Relaxed structures: I4/mmm Pt2Si(112) on R3m MoS2(0001)

3 cells of Pt2Si(112) on 8 of MoS2(0001), with [1-10] along [10-10]; the film is strained by +3.9% and −1.2% in the plane and −1.4% along its normal. The learned potential PET-MAD placed the film on the substrate, for up to three pairs of terminations. DFT then relaxed up to 6 Å on each side of the interface, with the rest of the substrate held and the rest of the film rigid, and the same atoms of each slab alone.

The strained slab of I4/mmm Pt2Si(112) alone (36 Pt and 18 Si atoms), relaxed in r2SCAN+rVV10:
54
Lattice="0 5.5037 0 -12.7102 0 0 0 0 23.04" pbc="T T F"
Si -9.738 2.321 6.551
Si -5.502 2.321 6.551
Si -1.265 2.321 6.551
Pt -11.857 1.001 6.687
Pt -7.62 1.001 6.687
Pt -3.383 1.001 6.687
Pt -11.857 3.642 6.687
Pt -7.62 3.642 6.687
Pt -3.383 3.642 6.687
Pt -9.756 0.923 8.577
Pt -5.52 0.923 8.577
Pt -1.283 0.923 8.577
Pt -9.756 3.718 8.578
Pt -5.52 3.718 8.578
Pt -1.283 3.718 8.578
Si -11.877 5.073 8.553
Si -7.64 5.073 8.553
Si -3.404 5.073 8.553
Pt -11.91 0.959 10.542
Pt -7.674 0.959 10.542
Pt -3.437 0.959 10.542
Si -9.794 2.32 10.526
Si -5.557 2.32 10.526
Si -1.32 2.32 10.526
Pt -11.91 3.683 10.541
Pt -7.673 3.683 10.542
Pt -3.437 3.683 10.541
Pt -9.834 0.933 12.517
Pt -5.597 0.933 12.517
Pt -1.36 0.933 12.517
Pt -9.833 3.708 12.515
Pt -5.596 3.708 12.515
Pt -1.359 3.708 12.515
Si -11.95 5.073 12.518
Si -7.714 5.073 12.518
Si -3.477 5.073 12.518
Pt -12.045 0.962 14.489
Pt -7.808 0.962 14.489
Pt -3.571 0.962 14.489
Si -9.916 2.324 14.526
Si -5.679 2.324 14.526
Si -1.443 2.324 14.526
Pt -12.045 3.68 14.491
Pt -7.808 3.68 14.491
Pt -3.571 3.68 14.491
Pt -9.97 0.906 16.395
Pt -5.734 0.906 16.395
Pt -1.497 0.906 16.395
Pt -9.972 3.743 16.395
Pt -5.736 3.743 16.395
Pt -1.499 3.743 16.395
Si -12.085 5.077 16.516
Si -7.849 5.077 16.516
Si -3.612 5.077 16.516
